Relaxed point defects in TeHf2N2 (Immm)

Each is one defect in a periodic cell, named by the atoms that it adds and removes. Nearby atoms may have rearranged, and its site needn't be the most stable one. Unless it was free, the lattice is the bulk crystal's, which may come from another functional.

Hf in place of one N atom (Hf25N23Te12, charge +4, atomic moments summing to 0.7 μB), relaxed in r2SCAN:
60
Lattice="8.2245 7.384 0 -2.0561 9.23 -6.2995 -2.0561 9.23 6.2995" pbc="T T T"
Hf 2.029 11.116 -4.089
Hf -2.065 11.166 -4.069
Hf 6.151 14.727 -4.006
Hf 2.009 14.829 -4.042
N -0.038 7.442 -3.46
N 4.088 11.133 -3.466
N -0.063 11.066 -3.437
N 0.022 14.837 -3.389
N 4.123 14.833 -3.423
N 4.16 18.471 -3.405
N 2.044 9.272 -2.974
N -2.054 12.982 -2.97
N 1.979 12.955 -3.006
N 2.065 16.664 -2.888
N 6.155 12.983 -2.522
Hf 0.121 5.59 -2.432
Hf 0.104 9.29 -2.39
Hf 4.101 9.253 -2.397
Hf 3.967 12.954 -2.428
Hf 4.124 20.34 -2.375
Hf -0.019 12.96 -2.333
Hf -0.018 16.663 -2.287
Hf 4.022 16.662 -2.34
Hf 6.131 13.037 -0.258
Te 0.094 3.776 -0.034
Te 3.998 3.762 -0.037
Te 0.041 7.483 -0.039
Te 4.026 7.496 -0.03
Te 0.33 11.069 -0.037
Te 4.115 11.089 -0.028
Te -0.319 14.772 -0.044
Te 3.815 14.775 -0.028
Te -4.024 18.484 -0.002
Te 0.353 18.512 -0.032
Te 4.482 18.508 -0.032
Te 3.903 22.185 0.004
Hf 0.023 16.66 2.204
Hf 0.054 5.612 2.339
Hf 0.031 9.307 2.331
Hf 4.091 9.26 2.336
Hf 0.027 12.944 2.257
Hf 4.115 16.686 2.286
Hf 4.121 20.322 2.333
Hf 4.05 12.97 2.356
N 6.168 12.981 2.664
N 2.056 16.677 2.833
N -2.055 9.273 2.87
N 2.067 9.275 2.907
N -2.05 12.978 2.869
N 2.031 12.958 2.91
N 0.049 14.829 3.299
N 0.002 7.438 3.401
N 0.001 11.119 3.39
N 4.129 11.121 3.395
N 4.105 14.823 3.371
N 4.111 18.514 3.372
Hf 6.161 14.839 3.929
Hf -2.036 11.091 3.952
Hf 2.06 11.121 3.998
Hf 2.048 14.828 3.957

Hf in place of one N atom (Hf25N23Te12, charge -2, atomic moments summing to 2 μB), relaxed in r2SCAN:
60
Lattice="8.2245 7.384 0 -2.0561 9.23 -6.2995 -2.0561 9.23 6.2995" pbc="T T T"
Hf -2.096 11.093 -4.008
Hf 1.964 11.089 -4.018
Hf 1.994 14.821 -4.019
Hf 6.149 14.824 -3.913
N 0.02 7.418 -3.521
N 4.07 11.103 -3.517
N 4.044 14.784 -3.542
N -0.078 11.062 -3.436
N -0.064 14.815 -3.426
N 4.13 18.432 -3.387
N 1.93 12.934 -2.97
N -2.102 12.953 -2.961
N 2.025 9.271 -2.923
N 2.039 16.63 -2.89
N 6.165 12.892 -2.694
Hf 0.073 5.584 -2.488
Hf 4.014 12.957 -2.508
Hf -0.056 9.219 -2.378
Hf 4.095 9.296 -2.407
Hf -0.079 12.961 -2.369
Hf -0.014 16.638 -2.357
Hf 4.159 16.566 -2.359
Hf 4.126 20.295 -2.254
Hf 6.111 13.383 -0.446
Te 3.792 3.737 -0.052
Te -0.184 3.783 -0.057
Te 0.348 7.432 -0.054
Te 4.159 11.156 -0.062
Te -0.345 14.807 -0.058
Te 4.281 7.474 -0.034
Te 0.236 11.101 -0.022
Te 3.655 14.825 -0.018
Te 4.502 18.449 0.001
Te -3.841 18.519 -0.009
Te 0.366 18.502 -0.039
Te 3.784 22.188 0.056
Hf -0.101 5.604 2.318
Hf 0.026 9.303 2.32
Hf 0.068 12.948 2.262
Hf 4.222 12.983 2.33
Hf 0.018 16.682 2.27
Hf 4.14 16.695 2.32
Hf 4.111 20.37 2.333
Hf 4.159 9.227 2.358
N -2.013 12.963 2.802
N -2.036 9.315 2.883
N 2.068 9.272 2.871
N 2.113 12.95 2.872
N 2.085 16.679 2.863
N 6.174 12.947 3.116
N 0.096 14.805 3.309
N -0.027 7.464 3.374
N 0.038 11.136 3.383
N 4.161 11.085 3.394
N 4.155 14.847 3.372
N 4.126 18.537 3.404
Hf 2.112 11.129 3.939
Hf -2.026 11.152 3.927
Hf 2.087 14.81 3.927
Hf 6.179 14.864 4.022

Hf in place of one Te atom (Hf25N24Te11, charge +2), loosely relaxed in r2SCAN:
60
Lattice="8.2245 7.384 0 -2.0561 9.23 -6.2995 -2.0561 9.23 6.2995" pbc="T T T"
Hf 2.012 11.093 -3.963
Hf 2.1 14.752 -3.965
Hf -2.056 11.065 -3.776
Hf 6.17 14.777 -3.777
N 4.089 11.091 -3.398
N 0.022 14.753 -3.402
N 0.011 7.359 -3.277
N 0.012 11.078 -3.281
N 4.1 14.766 -3.282
N 4.101 18.486 -3.278
N 2.069 9.233 -2.93
N 2.056 12.923 -2.897
N 2.045 16.611 -2.93
N 6.168 12.872 -2.806
N -2.056 12.97 -2.808
N -2.055 9.229 -2.722
Hf 4.131 9.254 -2.36
Hf -0.019 16.59 -2.363
Hf 0.029 5.495 -2.305
Hf 0.013 12.948 -2.265
Hf 4.099 12.898 -2.262
Hf 4.083 20.348 -2.303
Hf 0.045 9.225 -2.225
Hf 4.068 16.619 -2.227
Te -0.06 3.256 -0.011
Te 4.113 3.697 -0.004
Te 0.683 7.237 -0.006
Te 5.177 7.4 -0.008
Te 3.784 10.962 -0.006
Te -0.404 11.078 -0.005
Te 4.514 14.785 -0.007
Te 0.328 14.862 -0.007
Te -1.066 18.445 -0.009
Te 3.43 18.602 -0.008
Te 4.172 22.588 -0.012
Hf 0.045 9.226 2.216
Hf 4.067 16.621 2.214
Hf 0.028 5.495 2.292
Hf 4.131 9.254 2.349
Hf 0.013 12.947 2.253
Hf 4.099 12.897 2.252
Hf -0.019 16.59 2.349
Hf 4.082 20.349 2.291
N -2.057 9.23 2.71
N 6.168 12.873 2.797
N -2.056 12.97 2.794
N 2.069 9.234 2.918
N 2.057 12.923 2.885
N 2.043 16.612 2.918
N 0.011 7.358 3.264
N 0.012 11.08 3.27
N 4.101 14.768 3.269
N 4.101 18.487 3.266
N 4.091 11.091 3.388
N 0.023 14.753 3.388
Hf -2.057 11.066 3.765
Hf 6.169 14.779 3.765
Hf 2.013 11.094 3.952
Hf 2.1 14.752 3.952
Hf 6.165 16.615 6.294

Hf in place of one Te atom (Hf25N24Te11, charge +4), loosely relaxed in r2SCAN:
60
Lattice="8.2245 7.384 0 -2.0561 9.23 -6.2995 -2.0561 9.23 6.2995" pbc="T T T"
Hf 1.998 11.087 -3.959
Hf 2.073 14.754 -3.963
Hf -2.061 11.052 -3.624
Hf 6.127 14.792 -3.625
N 4.064 11.088 -3.371
N 0.004 14.758 -3.376
N -0.003 7.369 -3.257
N 4.071 18.475 -3.254
N 0.007 11.059 -3.242
N 4.06 14.784 -3.241
N 2.058 9.227 -2.912
N 2.035 12.922 -2.899
N 2.012 16.617 -2.917
N 6.143 12.887 -2.795
N -2.075 12.956 -2.794
N 6.145 16.614 -2.606
Hf 0.032 5.532 -2.334
Hf 4.101 9.243 -2.332
Hf -0.029 16.601 -2.336
Hf 4.036 20.312 -2.329
Hf 0.069 9.228 -2.178
Hf 4.051 12.892 -2.241
Hf 0.017 12.956 -2.246
Hf 3.999 16.616 -2.174
Te -0.055 2.892 -0.007
Te 4.104 3.684 0
Te 0.641 7.112 0
Te 5.177 7.396 0.002
Hf 8.218 7.382 -0.001
Te 3.825 10.988 0
Te -0.339 11.081 0.001
Te 4.429 14.768 0.003
Te 0.253 14.864 0
Te -1.082 18.454 -0.001
Te 3.42 18.729 0.003
Te 4.163 22.953 0
Hf 0.069 9.229 2.179
Hf 4.052 12.891 2.243
Hf 0.018 12.954 2.246
Hf 3.998 16.617 2.174
Hf 0.03 5.533 2.332
Hf 4.101 9.243 2.332
Hf -0.029 16.601 2.336
Hf 4.035 20.312 2.329
N 6.144 16.616 2.605
N 6.143 12.888 2.797
N -2.076 12.956 2.792
N 2.058 9.228 2.912
N 2.036 12.922 2.899
N 2.011 16.617 2.916
N 0.008 11.06 3.244
N 4.061 14.785 3.24
N -0.003 7.369 3.257
N 4.071 18.476 3.255
N 4.066 11.088 3.372
N 0.005 14.757 3.375
Hf -2.061 11.053 3.625
Hf 6.127 14.794 3.626
Hf 1.999 11.088 3.961
Hf 2.073 14.755 3.962

Hf in place of one Te atom (Hf25N24Te11, charge +6), loosely relaxed in r2SCAN:
60
Lattice="8.2245 7.384 0 -2.0561 9.23 -6.2995 -2.0561 9.23 6.2995" pbc="T T T"
Hf 4.016 14.992 -5.963
N 4.092 14.943 -3.958
Hf -2.037 11.055 -3.854
Hf 2.061 11.145 -3.939
Hf 6.341 14.885 -3.885
Hf 1.832 14.848 -3.824
N 0.084 7.5 -3.381
N 4.14 11.182 -3.389
N 4.105 18.496 -3.372
N 0.014 11.12 -3.338
N -0.085 14.856 -3.255
N -2.065 12.969 -3.015
N 2.1 9.332 -2.888
N 6.175 13.08 -2.927
N -2.043 9.274 -2.788
N 2.054 13.032 -2.844
N 2.031 16.689 -2.839
Hf 0.056 5.682 -2.371
Hf 4.122 20.355 -2.369
Hf 4.159 9.345 -2.336
Hf 4.146 12.941 -2.325
Hf 4.065 16.726 -2.304
Hf 0.099 9.336 -2.228
Hf -0.047 12.965 -2.243
Hf -0.027 16.757 -2.212
Te 3.848 14.828 -0.052
Te 0.067 0.316 -0.009
Te 3.878 3.872 0.013
Te -0.076 7.17 0.01
Te 3.863 7.503 -0.014
Te 0.544 11.075 0.016
Te 4.94 11.187 -0.028
Te -0.331 14.812 0.019
Te 0.18 18.641 0.014
Te 4.423 18.641 -0.029
Te 4.043 22.365 -0.024
Hf 4.077 16.679 2.248
Hf 0.051 9.325 2.265
Hf 4.11 9.33 2.32
Hf 0.001 12.987 2.294
Hf 4.118 13.01 2.306
Hf 0.049 16.735 2.253
Hf 4.161 20.367 2.332
Hf -0.016 5.7 2.403
N -2.05 9.308 2.783
N 2.079 9.31 2.908
N 2.055 13.005 2.877
N 6.163 13.042 2.937
N 2.059 16.716 2.867
N -2.055 12.999 3.019
N -0.005 14.859 3.315
N 4.119 18.52 3.317
N 0.011 7.508 3.41
N 0.011 11.123 3.37
N 4.124 11.167 3.353
N 4.1 14.881 3.496
Hf -2.051 11.063 3.848
Hf 2.069 11.138 3.947
Hf 1.989 14.853 3.878
Hf 6.185 14.882 3.896

Hf in place of one Te atom (Hf25N24Te11, charge -2), loosely relaxed in r2SCAN:
60
Lattice="8.2245 7.384 0 -2.0561 9.23 -6.2995 -2.0561 9.23 6.2995" pbc="T T T"
Hf 2 11.078 -3.959
Hf 2.072 14.767 -3.962
Hf -2.085 10.955 -3.758
Hf 6.156 14.89 -3.76
N 4.066 11.084 -3.415
N 0.006 14.76 -3.419
N 0.007 11.083 -3.256
N 4.065 14.761 -3.258
N 0.006 7.344 -3.237
N 4.065 18.503 -3.238
N 2.062 9.229 -2.918
N 2.036 12.924 -2.91
N 2.011 16.616 -2.92
N 6.146 12.858 -2.779
N -2.073 12.987 -2.777
N 6.149 16.613 -2.558
Hf 4.127 9.244 -2.359
Hf -0.054 16.599 -2.359
Hf -0.02 5.47 -2.298
Hf -0.022 12.943 -2.288
Hf 4.095 12.905 -2.287
Hf 4.093 20.375 -2.296
Hf 0.037 9.223 -2.224
Hf 4.036 16.623 -2.229
Te -0.069 3.155 0
Te 4.094 3.701 0
Te 0.599 7.251 0.001
Te 5.049 7.4 -0.001
Hf 8.205 7.383 0
Te 3.79 10.971 0.001
Te -0.319 11.118 0
Te 4.396 14.741 0
Te 0.283 14.863 0
Te -0.979 18.439 0.001
Te 3.481 18.586 -0.001
Te 4.144 22.687 0.001
Hf 0.036 9.222 2.228
Hf 4.035 16.622 2.225
Hf -0.021 5.469 2.297
Hf -0.023 12.94 2.288
Hf 4.094 12.902 2.288
Hf 4.092 20.375 2.297
Hf 4.125 9.246 2.36
Hf -0.055 16.601 2.359
N 6.147 16.614 2.559
N 6.145 12.858 2.779
N -2.074 12.986 2.778
N 2.061 9.229 2.921
N 2.036 12.923 2.911
N 2.01 16.617 2.917
N 0.007 7.342 3.238
N 4.066 18.501 3.237
N 0.007 11.084 3.258
N 4.065 14.762 3.257
N 4.066 11.085 3.419
N 0.007 14.761 3.416
Hf -2.085 10.954 3.759
Hf 6.156 14.889 3.76
Hf 1.999 11.079 3.962
Hf 2.072 14.768 3.959

Hf in place of one Te atom (Hf25N24Te11, charge +1, atomic moments summing to 0.6 μB), relaxed in r2SCAN:
60
Lattice="8.2245 7.384 0 -2.0561 9.23 -6.2995 -2.0561 9.23 6.2995" pbc="T T T"
Hf 2.096 14.764 -3.978
Hf 2.017 11.091 -3.947
Hf -2.083 11.018 -3.777
Hf 6.147 14.827 -3.778
N 4.082 11.085 -3.392
N 0.013 14.756 -3.415
N -0.001 7.367 -3.283
N 0.001 11.061 -3.292
N 4.082 14.773 -3.272
N 4.084 18.485 -3.263
N 2.066 9.227 -2.907
N 2.046 12.924 -2.903
N 2.033 16.611 -2.925
N 6.153 12.879 -2.807
N -2.067 12.972 -2.812
N 6.151 16.614 -2.66
Hf -0.026 16.59 -2.372
Hf 0.005 5.49 -2.311
Hf 4.133 9.24 -2.344
Hf -0.004 12.943 -2.29
Hf 4.093 12.903 -2.273
Hf 4.08 20.362 -2.306
Hf 0.039 9.222 -2.219
Hf 4.049 16.622 -2.211
Te -0.051 3.218 -0.006
Te 0.646 7.238 -0.006
Te 5.193 7.389 -0.007
Te 3.783 11.002 -0.007
Te -0.374 11.097 -0.008
Te 4.49 14.748 -0.005
Te 0.321 14.829 -0.006
Hf -3.808 18.469 -0.002
Te -0.865 18.457 -0.005
Te 3.46 18.607 -0.007
Te 0.002 22.137 -0.005
Te 4.19 22.633 -0.006
Hf 0.039 9.224 2.207
Hf 4.048 16.623 2.198
Hf 0.004 5.491 2.297
Hf 4.133 9.241 2.332
Hf -0.004 12.941 2.277
Hf 4.093 12.901 2.261
Hf 4.079 20.361 2.294
Hf -0.026 16.59 2.359
N 6.15 16.616 2.647
N 6.153 12.88 2.796
N -2.067 12.971 2.798
N 2.065 9.228 2.896
N 2.046 12.923 2.891
N 2.032 16.611 2.912
N 0 7.368 3.27
N 0.002 11.062 3.281
N 4.082 14.774 3.259
N 4.084 18.485 3.251
N 4.083 11.085 3.382
N 0.014 14.755 3.4
Hf -2.083 11.017 3.766
Hf 6.147 14.828 3.765
Hf 2.017 11.092 3.937
Hf 2.096 14.764 3.964

Hf in place of one Te atom (Hf25N24Te11, charge +3, atomic moments summing to 0.7 μB), relaxed in r2SCAN:
60
Lattice="8.2245 7.384 0 -2.0561 9.23 -6.2995 -2.0561 9.23 6.2995" pbc="T T T"
Hf 1.994 11.093 -3.959
Hf 2.078 14.752 -3.96
Hf -2.07 11.069 -3.718
Hf 6.143 14.774 -3.718
N 4.067 11.091 -3.381
N 0.004 14.754 -3.383
N -0.006 7.357 -3.264
N -0.004 11.071 -3.264
N 4.075 14.773 -3.265
N 4.077 18.487 -3.265
N 2.052 9.231 -2.923
N 2.036 12.923 -2.891
N 2.021 16.613 -2.924
N 6.148 12.885 -2.796
N -2.076 12.959 -2.798
N 6.149 16.614 -2.681
Hf 0.024 5.509 -2.309
Hf 4.104 9.25 -2.344
Hf 0.005 12.95 -2.251
Hf -0.032 16.595 -2.345
Hf 4.049 20.334 -2.309
Hf 0.039 9.227 -2.207
Hf 4.067 12.897 -2.25
Hf 4.033 16.617 -2.208
Te -0.079 3.111 0
Te 4.094 3.691 0
Te 0.667 7.2 0.001
Te 5.2 7.393 0.001
Hf 8.204 7.384 0.002
Te 3.772 10.982 0
Te -0.407 11.068 -0.001
Te 4.479 14.781 0.001
Te 0.304 14.86 0.001
Te -1.129 18.451 -0.001
Te 3.407 18.643 0
Te 4.16 22.733 0
Hf 0.039 9.228 2.208
Hf 4.033 16.618 2.208
Hf 0.023 5.51 2.308
Hf 4.104 9.25 2.345
Hf 0.005 12.948 2.251
Hf 4.067 12.895 2.251
Hf -0.033 16.595 2.345
Hf 4.048 20.335 2.309
N 6.148 16.615 2.681
N 6.148 12.885 2.798
N -2.076 12.959 2.796
N 2.051 9.232 2.924
N 2.036 12.922 2.891
N 2.02 16.614 2.924
N -0.005 7.358 3.263
N -0.003 11.072 3.265
N 4.076 14.774 3.264
N 4.077 18.488 3.265
N 4.068 11.091 3.383
N 0.005 14.753 3.381
Hf -2.071 11.07 3.719
Hf 6.143 14.776 3.718
Hf 1.994 11.093 3.96
Hf 2.078 14.752 3.959

Hf in place of one Te atom (Hf25N24Te11, charge +5, atomic moments summing to 0.7 μB), loosely relaxed in r2SCAN:
60
Lattice="8.2245 7.384 0 -2.0561 9.23 -6.2995 -2.0561 9.23 6.2995" pbc="T T T"
Hf 4.036 14.983 -6.096
Hf 2.061 11.149 -3.944
Hf 1.91 14.848 -3.887
N 4.096 14.918 -3.852
Hf 6.27 14.88 -3.923
Hf -2.038 11.059 -3.842
N 0.064 7.502 -3.4
N 4.135 11.186 -3.388
N 4.108 18.5 -3.364
N 0.016 11.124 -3.346
N -0.057 14.861 -3.286
N -2.062 12.985 -3.011
N 2.097 9.327 -2.894
N 2.053 13.028 -2.865
N 6.173 13.072 -2.934
N 2.039 16.695 -2.864
N -2.038 9.281 -2.798
Hf 0.033 5.701 -2.386
Hf 4.136 12.982 -2.357
Hf 4.13 20.362 -2.358
Hf 0.084 9.325 -2.252
Hf 4.147 9.341 -2.333
Hf -0.027 12.99 -2.273
Hf 4.07 16.686 -2.333
Hf 0.001 16.739 -2.234
Te 0.08 0.356 -0.001
Te 3.849 3.839 0.007
Te -0.089 7.157 0.01
Te 3.864 7.517 -0.005
Te 0.481 11.081 0.009
Te 4.901 11.2 -0.018
Te -0.278 14.788 0.011
Te 3.874 14.834 -0.027
Te 0.176 18.639 0.007
Te 4.395 18.625 -0.017
Te 4.076 22.338 -0.006
Hf 0.058 9.32 2.273
Hf 4.119 9.33 2.323
Hf -0.006 12.997 2.299
Hf 4.123 13.012 2.336
Hf 0.033 16.73 2.256
Hf 4.074 16.675 2.285
Hf 4.151 20.372 2.337
Hf 0.003 5.709 2.409
N -2.048 9.293 2.799
N 2.082 9.315 2.904
N 2.053 13.015 2.878
N 6.166 13.054 2.941
N 2.054 16.705 2.875
N -2.058 13 3.015
N -0.021 14.861 3.323
N 4.115 18.514 3.33
N 0.026 7.507 3.424
N 0.012 11.125 3.364
N 4.128 11.176 3.366
N 4.097 14.884 3.601
Hf -2.05 11.062 3.841
Hf 2.067 11.145 3.946
Hf 1.975 14.852 3.906
Hf 6.199 14.875 3.931

Hf in place of one Te atom (Hf25N24Te11, charge -1, atomic moments summing to 0.6 μB), loosely relaxed in r2SCAN:
60
Lattice="8.2245 7.384 0 -2.0561 9.23 -6.2995 -2.0561 9.23 6.2995" pbc="T T T"
Hf 1.997 11.081 -3.954
Hf 2.077 14.766 -3.963
Hf -2.087 10.977 -3.752
Hf 6.147 14.869 -3.753
N 4.063 11.083 -3.412
N 0.007 14.76 -3.419
N -0.004 11.074 -3.259
N 4.069 14.765 -3.252
N -0.005 7.355 -3.244
N 4.072 18.496 -3.234
N 2.058 9.228 -2.909
N 2.035 12.924 -2.905
N 2.016 16.615 -2.912
N 6.142 12.854 -2.776
N -2.074 12.995 -2.776
N 6.147 16.614 -2.586
Hf 4.127 9.242 -2.358
Hf -0.053 16.597 -2.365
Hf -0.018 5.468 -2.292
Hf -0.019 12.946 -2.284
Hf 4.089 12.898 -2.278
Hf 4.086 20.382 -2.288
Hf 0.036 9.218 -2.209
Hf 4.034 16.627 -2.21
Te -0.078 3.169 0
Te 4.092 3.693 0
Te 0.631 7.264 0.001
Te 5.098 7.389 0
Te 3.791 10.979 0
Te -0.335 11.116 0
Te 4.41 14.734 0.001
Te 0.277 14.858 0
Te -0.977 18.449 0.001
Hf -4.072 18.463 0.01
Te 3.438 18.582 -0.001
Te 4.145 22.678 -0.001
Hf 0.035 9.218 2.212
Hf 4.034 16.627 2.207
Hf -0.019 5.467 2.291
Hf -0.02 12.944 2.284
Hf 4.088 12.895 2.279
Hf 4.085 20.381 2.289
Hf 4.127 9.244 2.359
Hf -0.055 16.599 2.364
N 6.145 16.614 2.585
N 6.141 12.854 2.775
N -2.075 12.994 2.777
N 2.057 9.229 2.911
N 2.034 12.923 2.905
N 2.015 16.615 2.91
N -0.004 7.354 3.244
N 4.072 18.494 3.234
N -0.003 11.075 3.261
N 4.07 14.766 3.25
N 4.064 11.083 3.416
N 0.007 14.761 3.416
Hf -2.088 10.975 3.753
Hf 6.147 14.868 3.752
Hf 1.997 11.082 3.957
Hf 2.076 14.767 3.96
